Relaxed point defects in BaSiO3 (R-3m)

Each is one defect in a periodic cell, named by the atoms that it adds and removes. Nearby atoms may have rearranged, and its site needn't be the most stable one. Unless it was free, the lattice is the bulk crystal's, which may come from another functional.

One interstitial C atom (Ba18CO54Si18, charge +4), loosely relaxed in r2SCAN:
91
Lattice="-2.7759 -8.0134 6.6555 -8.3278 1.6027 6.6555 -8.3278 -1.6027 -6.6555" pbc="T T T"
O -9.933 -2.549 -4.466
Si -11.111 -3.229 -3.284
Ba -8.339 -1.588 -2.46
O -6.779 -3.91 -2.167
O -11.109 -1.873 -2.184
O -5.562 -1.87 -2.159
O -9.928 -3.893 -2.136
Si -11.113 -3.237 -0.928
Si -5.535 -3.195 -0.895
Ba -11.108 -9.588 -0.006
O -9.695 -7.221 -0.015
O -11.1 -4.788 0.009
Ba -8.373 -4.834 -0.038
O -5.564 -4.771 0.018
O -12.517 -2.363 -0.005
O -9.682 -2.359 -0.007
O -6.915 -2.428 0.024
O -13.859 -0.062 -0.026
O -8.347 -0.057 -0.024
O -4.201 -2.431 0.062
Si -13.955 -1.652 0.79
Si -8.255 -1.649 0.789
Si -11.103 -6.402 0.934
Si -2.781 -1.615 1.043
O -11.093 -7.766 2.131
O -6.678 -5.949 2.131
O -15.479 -5.712 2.137
O -12.269 -5.728 2.142
O -8.481 -2.807 2.146
O -14.831 -0.86 2.144
O -7.374 -0.86 2.146
C -11.098 0.001 2.136
O -9.911 -5.727 2.15
O -2.792 -2.987 2.2
O -13.711 -2.797 2.151
O -3.968 -0.946 2.188
O -12.204 -0.64 2.172
O -9.989 -0.637 2.17
Ba -13.879 -8.005 2.353
Ba -8.348 -7.995 2.389
Ba -16.688 -3.228 2.414
Ba -11.093 -3.234 2.409
Ba -5.531 -3.202 2.418
Si -11.089 -6.407 3.301
Si -5.556 -6.31 3.404
Si -13.967 -1.652 3.415
Si -8.242 -1.656 3.418
Ba -13.871 -4.827 4.18
Ba -5.55 0.021 4.202
Ba -8.355 -4.83 4.267
Ba -2.758 -4.811 4.269
O -15.501 -7.074 4.438
O -12.255 -7.082 4.437
O -9.917 -7.094 4.482
O -6.715 -7.071 4.474
O -4.397 -7.07 4.476
O -16.657 -5.043 4.479
O -11.098 -5.048 4.483
O -5.556 -4.986 4.457
O -12.731 -2.279 4.499
O -9.486 -2.285 4.483
O -7.099 -2.315 4.481
O -3.965 -2.293 4.517
O -8.317 -0.279 4.502
Ba -11.098 0.01 4.672
Si -16.687 -6.389 5.679
Si -11.07 -6.394 5.68
Si -5.553 -6.391 5.758
Si -8.344 -1.632 5.769
Ba -13.878 -8.005 6.175
O -15.216 -5.599 6.625
O -12.554 -5.597 6.624
O -9.737 -5.62 6.641
O -6.934 -5.599 6.627
O -4.172 -5.603 6.629
O -8.325 -3.205 6.634
Ba -5.536 -3.228 6.65
Ba -8.326 -7.973 6.652
O -5.555 -7.978 6.715
Ba -11.08 -3.233 6.663
O -9.688 -0.834 6.723
O -6.962 -0.829 6.681
Si -13.888 -4.721 7.432
Si -8.317 -4.796 7.584
O -13.877 -6.733 8.81
O -8.327 -6.153 8.787
O -12.764 -4.349 8.786
O -9.507 -4.116 8.799
Ba -11.082 -6.388 9.05
Si -8.336 -4.795 9.955
O -9.512 -5.486 11.136

One interstitial C atom (Ba18CO54Si18, atomic moments summing to 1.3 μB), loosely relaxed in r2SCAN:
91
Lattice="-2.7759 -8.0134 6.6555 -8.3278 1.6027 6.6555 -8.3278 -1.6027 -6.6555" pbc="T T T"
O -9.958 -2.542 -4.527
Ba -8.32 -1.597 -2.405
O -9.818 -3.972 -2.239
O -11.017 -1.924 -2.152
O -6.737 -3.892 -2.122
O -5.565 -1.853 -2.145
Si -10.821 -3.387 -0.999
Si -5.554 -3.204 -0.912
C -12.987 -2.172 -0.168
O -10.948 -4.947 -0.074
O -9.477 -2.506 -0.088
O -9.738 -7.217 0
Ba -13.893 -4.803 0.03
O -4.185 -2.412 0.006
Ba -11.12 -0.037 0.007
O -8.334 -0.012 -0.012
Ba -5.565 -0.002 -0.012
Ba -8.231 -4.879 0.053
O -6.865 -2.428 0.052
O -11.863 -2.717 0.184
Si -11.063 -6.406 0.923
Si -8.3 -1.671 0.928
Si -2.812 -1.629 0.918
Si -14.178 -1.446 0.99
O -11.116 -7.758 2.147
O -12.266 -5.702 2.137
O -9.525 -0.988 2.12
O -15.49 -5.75 2.191
O -9.914 -5.736 2.191
O -6.729 -5.746 2.17
O -8.302 -3 2.205
O -2.804 -2.978 2.153
O -13.986 -2.928 2.184
O -15.189 -0.873 2.233
O -12.815 -0.892 2.17
O -7.17 -0.942 2.152
O -3.983 -0.934 2.179
Ba -13.878 -8.021 2.39
Ba -8.34 -7.992 2.417
Ba -16.689 -3.24 2.402
Ba -5.545 -3.229 2.419
Ba -11.085 -3.233 2.532
Si -11.117 -6.414 3.32
Si -5.57 -6.422 3.333
Si -8.347 -1.618 3.324
Si -2.784 -1.615 3.301
Si -13.906 -1.618 3.36
Ba -5.632 0.012 4.125
Ba -2.8 -4.854 4.245
Ba -11.151 0.002 4.244
Ba -13.918 -4.821 4.272
Ba -8.338 -4.811 4.287
O -8.391 -0.234 4.446
O -15.531 -7.146 4.525
O -12.303 -7.099 4.472
O -9.946 -7.099 4.491
O -6.76 -7.082 4.493
O -4.411 -7.098 4.497
O -16.677 -5.089 4.514
O -11.129 -5.068 4.509
O -5.579 -5.05 4.488
O -12.709 -2.291 4.499
O -9.523 -2.288 4.504
O -3.86 -2.331 4.518
O -7.17 -2.244 4.531
Si -16.736 -6.433 5.734
Si -11.116 -6.436 5.717
Si -5.592 -6.394 5.722
Si -8.395 -1.561 5.722
Ba -2.906 -7.967 6.615
O -9.831 -0.799 6.608
O -5.617 -8.003 6.656
O -16.85 -7.873 6.735
O -15.241 -5.637 6.664
O -12.502 -5.65 6.664
O -9.736 -5.626 6.661
O -6.965 -5.596 6.656
O -4.218 -5.602 6.654
O -13.85 -3.234 6.666
Ba -11.122 -3.225 6.671
O -8.358 -3.232 6.67
O -7.218 -0.737 6.729
Si -13.877 -4.847 7.599
Si -8.351 -4.807 7.601
O -13.889 -6.191 8.833
O -8.339 -6.177 8.81
O -12.707 -4.159 8.825
O -9.522 -4.147 8.826
Ba -11.135 -6.432 9.028
Si -8.35 -4.83 9.995
O -9.555 -5.508 11.124

One interstitial C atom (Ba18CO54Si18, charge -2), loosely relaxed in r2SCAN:
91
Lattice="-2.7759 -8.0134 6.6555 -8.3278 1.6027 6.6555 -8.3278 -1.6027 -6.6555" pbc="T T T"
O -9.937 -2.546 -4.519
Ba -8.343 -1.601 -2.333
O -9.893 -3.925 -2.187
O -11.05 -1.881 -2.204
O -6.699 -3.944 -2.053
O -5.563 -1.865 -2.083
Si -11.022 -3.295 -0.944
Si -5.52 -3.182 -0.853
O -9.92 -7.275 -0.113
O -11.029 -4.938 -0.064
C -14.131 -0.179 -0.067
Ba -11.123 -0.037 -0.06
Ba -8.233 -4.934 0.017
Ba -13.844 -4.759 0.004
O -12.187 -2.632 0.012
O -9.561 -2.466 -0.031
O -4.097 -2.301 -0.031
O -8.293 -0.029 -0.007
Ba -0.147 -0.024 0.016
O -6.897 -2.382 0.056
O -5.362 -4.525 0.167
Si -11.115 -6.447 0.882
Si -8.302 -1.646 0.926
Si -2.811 -1.609 0.927
Si -14.188 -1.519 1.086
O -9.918 -5.779 2.13
O -15.491 -5.733 2.133
O -12.274 -5.735 2.118
O -2.786 -2.972 2.141
O -9.518 -0.957 2.15
O -11.139 -7.787 2.166
O -6.686 -5.694 2.213
O -8.321 -2.982 2.191
O -13.953 -2.948 2.156
O -12.84 -0.898 2.223
O -7.163 -0.934 2.188
O -3.959 -0.926 2.168
Ba -11.131 -3.202 2.334
Ba -13.908 -8.024 2.396
Ba -16.709 -3.265 2.435
Ba -5.56 -3.179 2.431
O -15.225 -0.992 2.395
Ba -8.379 -8.014 2.534
Si -11.12 -6.412 3.296
Si -8.341 -1.613 3.33
Si -2.773 -1.614 3.312
Si -5.563 -6.416 3.353
Si -13.907 -1.629 3.423
Ba -13.882 -4.839 4.22
Ba -8.331 -4.798 4.228
Ba -2.805 -4.822 4.228
Ba -11.115 0.002 4.236
Ba -5.528 -0.062 4.32
O -15.596 -7.187 4.369
O -11.093 -5.047 4.428
O -3.916 -2.334 4.443
O -12.295 -7.078 4.48
O -9.949 -7.089 4.494
O -6.752 -7.083 4.504
O -4.401 -7.091 4.51
O -16.739 -5.167 4.513
O -5.555 -5.046 4.5
O -12.675 -2.281 4.489
O -9.522 -2.293 4.484
O -7.166 -2.285 4.514
O -8.35 -0.26 4.495
Si -17.01 -6.633 5.572
Si -11.077 -6.39 5.706
Si -5.577 -6.386 5.737
Si -8.354 -1.613 5.729
O -14.727 -5.161 6.49
O -9.625 -5.589 6.562
O -6.937 -5.579 6.628
Ba -11.069 -3.193 6.603
O -8.328 -3.218 6.623
O -9.755 -0.817 6.636
Ba -8.341 -8.002 6.675
O -5.614 -7.974 6.67
O -12.235 -5.619 6.711
O -4.253 -5.617 6.674
O -7.088 -0.869 6.741
O -16.063 -6.956 6.905
Si -8.331 -4.81 7.521
Si -13.746 -4.729 7.642
O -8.342 -6.183 8.719
O -9.511 -4.134 8.738
O -13.85 -6.14 8.835
O -12.648 -4.119 8.852
Ba -11.118 -6.47 8.993
Si -8.357 -4.857 9.894
O -9.682 -5.527 10.916

One interstitial C atom (Ba18CO54Si18, charge -1, atomic moments summing to 0.6 μB), loosely relaxed in r2SCAN:
91
Lattice="-2.7759 -8.0134 6.6555 -8.3278 1.6027 6.6555 -8.3278 -1.6027 -6.6555" pbc="T T T"
O -9.938 -2.553 -4.534
Ba -8.32 -1.599 -2.402
O -9.814 -3.969 -2.221
O -11.006 -1.923 -2.186
O -6.736 -3.888 -2.102
O -5.568 -1.851 -2.123
Si -10.873 -3.367 -1.003
Si -5.556 -3.202 -0.886
C -13.053 -2.145 -0.268
O -10.97 -4.958 -0.071
O -9.473 -2.484 -0.092
O -9.747 -7.203 -0.007
Ba -8.253 -4.865 0.049
Ba -13.891 -4.728 0.005
O -4.197 -2.41 0.024
Ba -11.155 -0.072 -0.026
O -8.342 -0.005 -0.016
O -6.866 -2.432 0.061
O -11.878 -2.712 0.18
Si -11.072 -6.408 0.916
Si -8.316 -1.671 0.921
Si -2.808 -1.634 0.914
Si -14.057 -1.453 1.032
O -11.116 -7.767 2.145
O -12.271 -5.718 2.139
O -2.789 -2.986 2.148
O -9.54 -0.993 2.119
O -7.193 -0.958 2.131
O -15.487 -5.731 2.189
O -9.917 -5.739 2.193
O -6.73 -5.744 2.181
O -8.325 -3.01 2.2
O -15.145 -0.888 2.226
O -12.769 -0.886 2.239
O -3.962 -0.943 2.161
O -13.948 -2.946 2.255
Ba -13.888 -8.022 2.392
Ba -8.342 -7.987 2.421
Ba -16.672 -3.239 2.394
Ba -5.553 -3.224 2.43
Ba -11.103 -3.239 2.514
Si -11.119 -6.42 3.318
Si -5.567 -6.421 3.336
Si -8.364 -1.627 3.316
Si -2.769 -1.624 3.299
Si -13.889 -1.623 3.392
Ba -5.635 0.014 4.1
Ba -2.786 -4.851 4.245
Ba -13.908 -4.827 4.283
Ba -8.34 -4.814 4.29
Ba -11.141 0.009 4.254
O -8.407 -0.242 4.433
O -15.521 -7.122 4.513
O -12.305 -7.106 4.469
O -9.948 -7.105 4.488
O -6.754 -7.081 4.498
O -4.403 -7.095 4.495
O -16.674 -5.078 4.519
O -11.132 -5.077 4.508
O -5.569 -5.049 4.49
O -3.851 -2.354 4.48
O -12.706 -2.287 4.542
O -9.539 -2.294 4.505
O -7.192 -2.263 4.507
Si -16.731 -6.424 5.737
Si -11.124 -6.442 5.72
Si -5.58 -6.387 5.73
Si -8.403 -1.568 5.714
Ba -2.864 -7.998 6.617
O -9.867 -0.802 6.589
Ba -8.347 -8.008 6.651
O -5.606 -7.998 6.655
O -12.506 -5.652 6.665
O -15.231 -5.608 6.665
O -9.747 -5.636 6.66
O -6.956 -5.593 6.652
O -4.215 -5.608 6.653
O -8.377 -3.269 6.654
O -13.857 -3.229 6.687
Ba -11.125 -3.236 6.676
O -7.281 -0.8 6.74
O -16.813 -7.802 6.768
Si -13.883 -4.849 7.599
Si -8.34 -4.797 7.594
O -13.891 -6.188 8.835
O -8.331 -6.153 8.788
O -12.707 -4.159 8.828
O -9.521 -4.139 8.83
Ba -11.128 -6.439 9.025
Si -8.344 -4.82 9.993
O -9.549 -5.497 11.123

One interstitial C atom (Ba18CO54Si18, charge +1, atomic moments summing to 0.7 μB), loosely relaxed in r2SCAN:
91
Lattice="-2.7759 -8.0134 6.6555 -8.3278 1.6027 6.6555 -8.3278 -1.6027 -6.6555" pbc="T T T"
O -10.031 -2.511 -4.527
Si -11.099 -3.228 -3.286
Ba -8.342 -1.607 -2.41
O -9.905 -3.907 -2.172
O -5.581 -1.844 -2.186
O -6.721 -3.897 -2.141
O -11.083 -1.867 -2.144
Si -11.083 -3.213 -0.906
Si -5.591 -3.174 -0.918
Ba -11.07 -9.58 0.004
O -12.465 -7.251 0.018
O -9.711 -7.248 0.014
O -11.061 -4.841 0.015
Ba -8.324 -4.834 0.026
O -5.556 -4.827 0.023
O -15.073 -2.493 -0.042
O -12.422 -2.434 0.045
O -9.712 -2.425 0.009
O -7.003 -2.408 -0.026
O -13.869 -0.012 0.005
Ba -11.098 -0.012 -0.007
O -8.365 -0.007 0.005
Ba -13.77 -4.882 0.066
O -4.351 -2.336 0.077
Si -13.83 -1.662 0.948
Si -8.339 -1.632 0.924
Si -11.076 -6.438 0.954
Si -3.101 -1.437 1.037
O -2.864 -2.911 2.139
O -15.055 -0.988 2.138
O -7.162 -0.944 2.148
O -11.095 -7.795 2.178
O -12.262 -5.751 2.174
O -9.912 -5.761 2.18
O -6.727 -5.757 2.178
O -15.453 -5.745 2.196
O -13.838 -2.998 2.213
O -8.332 -2.982 2.161
O -12.699 -0.946 2.165
O -9.515 -0.942 2.182
O -4.089 -0.861 2.263
Ba -13.875 -7.995 2.433
Ba -8.343 -8.035 2.385
Ba -5.571 -3.255 2.407
Ba -11.08 -3.241 2.427
Ba -16.581 -3.263 2.565
Si -16.652 -6.424 3.336
Si -11.101 -6.429 3.34
Si -5.552 -6.437 3.348
Si -13.874 -1.62 3.342
Si -8.321 -1.622 3.302
Ba -11.154 0.012 4.111
Ba -8.33 -4.863 4.248
Ba -13.859 -4.824 4.296
Ba -2.787 -4.831 4.272
Ba -5.522 0.011 4.275
O -7.002 -2.384 4.428
O -15.475 -7.102 4.503
O -12.289 -7.097 4.498
O -9.941 -7.106 4.504
O -6.752 -7.117 4.485
O -4.4 -7.15 4.535
O -16.655 -5.074 4.518
O -11.108 -5.063 4.501
O -5.55 -5.094 4.52
O -12.694 -2.25 4.547
O -9.394 -2.342 4.518
O -3.928 -2.302 4.53
O -8.227 -0.324 4.517
Si -7.996 -1.804 5.643
Si -16.637 -6.436 5.728
Si -11.125 -6.42 5.726
Si -5.601 -6.438 5.738
O -10.305 -0.541 6.484
Ba -8.435 -7.975 6.611
O -8.2 -3.309 6.624
O -5.694 -7.949 6.722
O -15.265 -5.627 6.668
O -12.497 -5.613 6.664
O -9.745 -5.61 6.665
O -6.943 -5.625 6.667
Ba -11.148 -3.273 6.671
C -9.242 -1.05 6.793
Si -13.895 -4.825 7.611
Si -8.283 -4.827 7.604
O -13.877 -6.185 8.819
O -8.326 -6.166 8.819
O -12.697 -4.156 8.849
O -9.477 -4.11 8.806
Ba -11.086 -6.425 9.059
O -9.506 -5.5 11.145

One interstitial C atom (Ba18CO54Si18, charge +3, atomic moments summing to 0.7 μB), loosely relaxed in r2SCAN:
91
Lattice="-2.7759 -8.0134 6.6555 -8.3278 1.6027 6.6555 -8.3278 -1.6027 -6.6555" pbc="T T T"
O -9.933 -2.553 -4.469
Si -11.113 -3.238 -3.297
Ba -8.325 -1.597 -2.457
O -6.75 -3.894 -2.173
O -11.11 -1.885 -2.199
O -9.926 -3.899 -2.144
O -5.559 -1.856 -2.134
Si -11.11 -3.235 -0.935
Si -5.543 -3.201 -0.896
Ba -11.105 -9.598 -0.001
O -9.7 -7.216 -0.018
O -11.097 -4.792 0.005
Ba -8.361 -4.826 -0.04
O -5.57 -4.792 0.026
O -15.27 -2.422 0.031
O -12.504 -2.369 -0.014
O -9.696 -2.366 -0.018
O -6.934 -2.423 0.031
O -13.858 -0.044 -0.034
O -8.348 -0.042 -0.034
O -4.204 -2.434 0.066
Si -13.912 -1.629 0.813
Si -8.297 -1.627 0.812
Si -11.099 -6.4 0.93
Si -2.783 -1.615 1.022
C -11.099 -0.003 1.997
O -11.088 -7.763 2.13
O -6.684 -5.956 2.138
O -15.479 -5.708 2.139
O -12.265 -5.724 2.14
O -9.905 -5.723 2.147
O -14.828 -0.853 2.149
O -7.373 -0.854 2.148
O -2.792 -2.991 2.196
O -13.703 -2.801 2.156
O -8.49 -2.81 2.151
O -3.971 -0.952 2.185
O -12.264 -0.674 2.242
O -9.929 -0.671 2.237
Ba -13.879 -8.013 2.349
Ba -8.33 -8.007 2.391
Ba -16.665 -3.208 2.413
Ba -11.095 -3.213 2.406
Ba -5.555 -3.211 2.417
Si -11.08 -6.4 3.297
Si -5.557 -6.39 3.394
Si -13.901 -1.615 3.408
Si -8.306 -1.617 3.405
Ba -13.869 -4.806 4.188
Ba -5.564 0.009 4.203
Ba -8.343 -4.819 4.263
Ba -2.768 -4.815 4.265
O -15.508 -7.069 4.425
O -12.246 -7.075 4.423
O -5.558 -5.026 4.449
O -9.911 -7.089 4.481
O -6.726 -7.085 4.503
O -4.389 -7.086 4.502
O -16.661 -5.038 4.477
O -11.092 -5.043 4.48
O -12.716 -2.283 4.522
O -9.5 -2.284 4.505
O -7.129 -2.295 4.47
O -3.967 -2.3 4.512
O -8.324 -0.261 4.525
Ba -11.102 0.003 4.611
Si -16.682 -6.391 5.681
Si -11.073 -6.393 5.681
Si -5.554 -6.394 5.751
Si -8.339 -1.625 5.761
Ba -13.879 -8.007 6.143
O -15.227 -5.608 6.616
O -12.54 -5.605 6.615
O -9.729 -5.611 6.638
O -6.934 -5.595 6.633
O -4.173 -5.602 6.634
O -8.32 -3.201 6.639
Ba -5.536 -3.217 6.64
Ba -8.331 -7.985 6.658
O -5.557 -7.991 6.717
Ba -11.09 -3.225 6.664
O -9.691 -0.831 6.722
Si -13.888 -4.768 7.457
Si -8.318 -4.794 7.582
O -8.33 -6.15 8.786
O -12.761 -4.354 8.792
O -9.508 -4.109 8.797
O -13.876 -6.667 8.879
Ba -11.096 -6.402 9.047
Si -8.342 -4.791 9.953
O -9.515 -5.482 11.135

One interstitial Fe atom (Ba18FeO54Si18, charge +2, atomic moments summing to 2 μB), relaxed in r2SCAN:
91
Lattice="-2.7759 -8.0134 6.6555 -8.3278 1.6027 6.6555 -8.3278 -1.6027 -6.6555" pbc="T T T"
Ba -8.321 -1.606 -6.639
O -9.934 -2.583 -4.503
Si -11.075 -3.207 -3.305
Ba -8.326 -1.567 -2.378
O -9.907 -3.892 -2.16
O -11.086 -1.85 -2.172
O -5.513 -1.805 -2.152
O -6.674 -3.829 -2.124
Si -11.094 -3.207 -0.935
Si -5.569 -3.153 -0.92
O -9.728 -7.221 -0.007
Ba -13.878 -4.803 0.014
O -11.114 -4.815 -0.003
Ba -8.332 -4.811 0.04
O -5.573 -4.808 -0.023
O -15.28 -2.41 0.032
O -12.491 -2.4 -0.012
O -9.711 -2.41 -0.002
O -6.931 -2.383 0.003
O -4.159 -2.408 0.005
O -13.879 -0.006 -0.015
Ba -11.103 -0.003 -0.002
O -8.319 -0.007 -0.005
O -2.783 -0.033 0.006
Si -11.108 -6.419 0.935
Si -13.841 -1.577 0.93
Si -8.321 -1.603 0.944
Si -2.849 -1.553 0.931
O -12.649 -0.88 2.148
O -11.111 -7.788 2.151
O -12.291 -5.751 2.151
O -15.535 -5.714 2.152
O -9.934 -5.747 2.154
O -6.736 -5.729 2.163
O -8.312 -2.964 2.159
O -2.78 -3.035 2.151
O -13.824 -2.916 2.173
O -3.948 -0.975 2.176
O -14.998 -0.879 2.177
O -9.492 -0.922 2.157
O -7.142 -0.921 2.178
Ba -11.083 -3.211 2.343
Ba -13.878 -8.022 2.398
Ba -8.321 -7.993 2.391
Ba -5.552 -3.227 2.403
Ba -16.381 -3.037 2.693
Si -16.651 -6.391 3.348
Si -11.108 -6.437 3.305
Si -5.548 -6.406 3.32
Si -8.325 -1.607 3.316
Si -13.79 -1.527 3.325
Ba -13.881 -4.856 4.243
Ba -8.323 -4.822 4.232
Ba -11.075 0.027 4.236
Ba -2.796 -4.82 4.311
Ba -5.543 0.003 4.259
O -11.112 -5.093 4.445
O -15.476 -7.079 4.481
O -12.284 -7.12 4.478
O -9.93 -7.108 4.489
O -6.721 -7.084 4.505
O -4.372 -7.089 4.495
O -16.655 -5.035 4.492
O -5.553 -5.047 4.495
O -9.487 -2.278 4.473
O -7.14 -2.291 4.519
O -3.93 -2.288 4.483
O -12.677 -2.241 4.453
O -8.322 -0.239 4.519
Si -11.11 -6.478 5.703
Si -16.657 -6.408 5.726
Si -5.538 -6.401 5.697
Si -8.267 -1.574 5.686
Ba -11.315 -3.346 6.22
Ba -8.338 -8.013 6.631
O -12.505 -5.647 6.627
O -9.71 -5.606 6.64
O -15.278 -5.611 6.652
O -6.971 -5.597 6.661
O -4.193 -5.629 6.659
O -8.422 -3.155 6.708
O -9.727 -0.905 6.709
Si -8.325 -4.902 7.582
Si -13.899 -4.817 7.602
Fe -9.762 -2.43 7.923
O -13.888 -6.166 8.817
O -8.373 -6.141 8.828
O -12.708 -4.132 8.798
O -9.573 -4.1 8.799
Ba -11.124 -6.405 9.043
O -9.502 -5.469 11.136

One interstitial Fe atom (Ba18FeO54Si18, charge +4, atomic moments summing to 3.8 μB), loosely relaxed in r2SCAN:
91
Lattice="-2.7759 -8.0134 6.6555 -8.3278 1.6027 6.6555 -8.3278 -1.6027 -6.6555" pbc="T T T"
O -9.971 -2.646 -4.521
Si -11.079 -3.154 -3.26
Ba -8.317 -1.563 -2.371
O -9.904 -3.874 -2.173
O -11.082 -1.823 -2.167
O -6.683 -3.837 -2.136
O -5.512 -1.817 -2.134
Si -11.085 -3.204 -0.906
Si -5.592 -3.165 -0.914
Ba -11.082 -9.601 0.01
O -9.716 -7.22 -0.003
Ba -13.853 -4.795 0.007
O -11.108 -4.806 -0.002
O -5.577 -4.798 -0.029
O -15.275 -2.399 0.027
O -12.487 -2.401 -0.013
O -9.708 -2.411 -0.002
O -6.923 -2.389 0.003
O -4.116 -2.396 0.017
Ba -11.11 -0.009 0.014
O -8.327 -0.004 -0.007
O -2.781 -0.026 0.016
Ba -8.335 -4.81 0.055
Si -11.104 -6.418 0.935
Si -13.829 -1.568 0.928
Si -8.324 -1.606 0.945
Si -2.895 -1.486 0.904
O -11.115 -7.795 2.148
O -12.298 -5.757 2.143
O -15.608 -5.713 2.13
O -2.713 -3.187 2.122
O -12.65 -0.88 2.149
O -9.941 -5.752 2.156
O -6.742 -5.729 2.162
O -8.312 -2.963 2.162
O -13.824 -2.913 2.17
O -3.948 -1.041 2.194
O -14.997 -0.877 2.18
O -9.491 -0.924 2.159
O -7.146 -0.92 2.173
Ba -11.082 -3.213 2.344
Ba -13.859 -8.017 2.4
Ba -8.322 -7.991 2.406
Ba -5.565 -3.239 2.411
Ba -16.348 -3.019 2.717
Si -11.115 -6.445 3.294
Si -5.551 -6.407 3.317
Si -8.325 -1.607 3.309
Si -13.786 -1.523 3.322
Si -16.607 -6.419 3.397
Ba -13.884 -4.862 4.236
Ba -8.326 -4.828 4.215
Ba -11.077 0.031 4.215
Ba -2.8 -4.821 4.341
Ba -5.546 0.001 4.262
O -11.124 -5.113 4.442
O -15.452 -7.088 4.488
O -12.306 -7.135 4.455
O -9.948 -7.105 4.508
O -6.714 -7.078 4.519
O -4.371 -7.09 4.492
O -16.637 -5.041 4.48
O -5.553 -5.044 4.495
O -9.472 -2.269 4.493
O -7.128 -2.291 4.526
O -3.915 -2.282 4.474
O -12.688 -2.242 4.455
O -8.32 -0.227 4.525
Si -11.175 -6.521 5.684
Si -5.515 -6.387 5.683
Si -8.219 -1.545 5.668
Si -16.653 -6.402 5.758
Ba -11.355 -3.385 6.147
O -16.654 -8.012 6.64
Ba -8.362 -8.02 6.582
O -12.492 -5.67 6.617
O -15.276 -5.606 6.649
O -6.938 -5.605 6.681
O -4.19 -5.632 6.657
O -9.635 -5.548 6.653
O -8.442 -3.066 6.756
O -9.702 -0.954 6.752
Si -8.272 -4.985 7.561
Si -13.918 -4.819 7.61
Fe -9.789 -2.439 7.878
O -13.895 -6.167 8.813
O -12.717 -4.138 8.786
O -9.667 -3.95 8.778
O -8.425 -6.11 8.856
Ba -11.141 -6.405 9.04
O -9.492 -5.458 11.127

One interstitial Fe atom (Ba18FeO54Si18, atomic moments summing to 1.9 μB), loosely relaxed in r2SCAN:
91
Lattice="-2.7759 -8.0134 6.6555 -8.3278 1.6027 6.6555 -8.3278 -1.6027 -6.6555" pbc="T T T"
O -9.953 -2.519 -4.438
Si -11.083 -3.235 -3.29
Ba -8.339 -1.613 -2.407
O -6.758 -3.901 -2.18
O -5.58 -1.859 -2.177
O -9.922 -3.914 -2.138
O -11.068 -1.853 -2.148
Si -11.09 -3.192 -0.899
Si -5.604 -3.191 -0.925
O -14.856 -2.175 -0.154
O -7.004 -2.423 -0.053
O -12.468 -7.196 0.037
O -9.722 -7.215 0.038
O -11.106 -4.819 0.028
Ba -8.355 -4.818 0.018
O -5.637 -4.848 0.028
O -9.7 -2.424 -0.005
O -8.359 -0.059 -0.046
Ba -5.605 -0.035 -0.027
Ba -11.153 -9.577 0.075
Ba -13.868 -4.869 0.08
O -12.363 -2.373 0.06
O -4.341 -2.436 0.064
Si -8.334 -1.622 0.885
Si -11.099 -6.41 0.96
Si -13.722 -1.513 0.958
Si -2.889 -1.536 0.979
O -8.312 -2.981 2.126
O -13.86 -2.947 2.144
O -15.028 -0.93 2.133
O -9.506 -0.914 2.119
O -7.161 -0.937 2.106
O -11.115 -7.77 2.188
O -15.481 -5.758 2.232
O -12.29 -5.732 2.198
O -9.941 -5.734 2.193
O -6.769 -5.75 2.21
O -2.812 -2.963 2.204
O -12.662 -0.911 2.211
O -3.985 -0.923 2.188
Ba -13.856 -7.998 2.416
Ba -8.351 -8.013 2.431
Ba -16.667 -3.219 2.443
Ba -11.111 -3.231 2.404
Ba -5.566 -3.227 2.398
Si -8.359 -1.625 3.243
Si -13.897 -1.623 3.337
Si -16.666 -6.379 3.38
Si -11.114 -6.41 3.354
Si -5.592 -6.432 3.384
Ba -5.364 0.103 4.149
Ba -13.883 -4.81 4.297
Ba -8.356 -4.814 4.275
Ba -2.809 -4.829 4.315
O -9.535 -2.301 4.285
Ba -11.124 -0.022 4.274
O -6.98 -2.212 4.395
O -8.175 -0.137 4.393
O -15.466 -7.056 4.527
O -12.289 -7.1 4.508
O -9.934 -7.105 4.493
O -6.779 -7.118 4.514
O -11.116 -5.071 4.546
O -16.673 -5.036 4.536
O -12.738 -2.294 4.53
O -3.945 -2.268 4.54
O -4.422 -7.117 4.552
O -5.6 -5.078 4.555
Si -7.657 -1.22 5.542
Si -11.099 -6.464 5.736
Si -5.631 -6.454 5.773
Si -16.649 -6.412 5.772
Fe -9.289 -2.158 6.285
O -8.252 -3.663 6.616
O -10.072 -0.506 6.603
Ba -13.838 -7.997 6.658
O -16.566 -7.924 6.725
O -5.639 -7.932 6.737
O -9.835 -5.751 6.737
O -6.916 -5.727 6.744
O -15.298 -5.597 6.695
O -12.578 -5.638 6.69
Ba -11.356 -3.346 6.807
Si -13.982 -4.855 7.638
Si -8.323 -4.941 7.648
O -13.925 -6.183 8.86
O -8.341 -6.196 8.856
O -9.52 -4.161 8.872
O -12.753 -4.15 8.881
Ba -11.132 -6.412 9.06
O -9.488 -5.494 11.205
